Relaxed crystal structures

BiFeO3 (P4mm), relaxed in r2SCAN+U:
{"group": "P4mm", "cell": {"a": 3.721, "c": 4.788}, "sites": [["Bi", "1a", 0, 0, 0], ["Fe", "1b", 0.5, 0.5, 0.4299], ["O", "1b", 0.5, 0.5, 0.8123], ["O", "2c", 0.5, 0, 0.2826]]}

FeOsO4 (I41md), relaxed in r2SCAN+U:
{"group": "I4_1md", "cell": {"a": 6.481, "c": 6.088}, "sites": [["Fe", "4a", 0, 0, 0], ["Os", "4a", 0, 0, 0.5129], ["O", "8b", 0, 0.302, -0.0007], ["O", "8b", 0, 0.3018, 0.5188]]}

FeRuO4 (I41md), relaxed in r2SCAN+U:
{"group": "I4_1md", "cell": {"a": 6.469, "c": 6.033}, "sites": [["Fe", "4a", 0, 0, 0], ["Ru", "4a", 0, 0, 0.5123], ["O", "8b", 0, 0.3019, 0.9975], ["O", "8b", 0, 0.3026, 0.5161]]}

Fe2PoO5 (P4/mmm), relaxed in r2SCAN+U:
{"group": "P4/mmm", "cell": {"a": 3.771, "c": 7.829}, "sites": [["Po", "1a", 0, 0, 0], ["Fe", "2h", 0.5, 0.5, 0.2738], ["O", "4i", 0, 0.5, 0.1772], ["O", "1d", 0.5, 0.5, 0.5]]}

Pb2Fe2O5 (I4/mmm), relaxed in r2SCAN+U:
{"group": "I4/mmm", "cell": {"a": 3.82, "c": 21.224}, "sites": [["Pb", "4e", 0, 0, 0.3234], ["Fe", "4e", 0, 0, 0.0834], ["O", "8g", 0, 0.5, 0.1178], ["O", "2a", 0, 0, 0]]}

Pb6Fe2O9 (I4/mmm), relaxed in r2SCAN+U:
{"group": "I4/mmm", "cell": {"a": 3.892, "c": 42.947}, "sites": [["Pb", "4e", 0, 0, 0.4142], ["Pb", "4e", 0, 0, 0.1569], ["Pb", "4e", 0, 0, 0.2861], ["Fe", "4e", 0, 0, 0.0412], ["O", "8g", 0, 0.5, 0.0574], ["O", "8g", 0, 0.5, 0.1854], ["O", "2a", 0, 0, 0]]}

Tl2Fe2O5 (P4/mmm), relaxed in r2SCAN+U:
{"group": "P4/mmm", "cell": {"a": 3.869, "c": 7.696}, "sites": [["Tl", "1a", 0, 0, 0], ["Tl", "1b", 0, 0, 0.5], ["Fe", "2h", 0.5, 0.5, 0.2554], ["O", "4i", 0, 0.5, 0.1847], ["O", "1d", 0.5, 0.5, 0.5]]}

BiFeO3 (P41), relaxed in r2SCAN+U:
{"group": "P4_1", "cell": {"a": 3.769, "c": 19.129}, "sites": [["Bi", "4a", 0.031, 0.086, 0], ["Fe", "4a", 0.4512, 0.4964, 0.1435], ["O", "4a", 0.4318, 0.4829, 0.0469], ["O", "4a", 0.9555, 0.4823, 0.1772], ["O", "4a", 0.4631, -0.0093, 0.1773]]}

FeOsO4 (I41md), relaxed in HSE06:
{"group": "I4_1md", "cell": {"a": 6.47, "c": 6.064}, "sites": [["Fe", "4a", 0, 0, 0], ["Os", "4a", 0, 0, 0.5132], ["O", "8b", 0, 0.3029, 0.9978], ["O", "8b", 0, 0.3024, 0.5171]]}
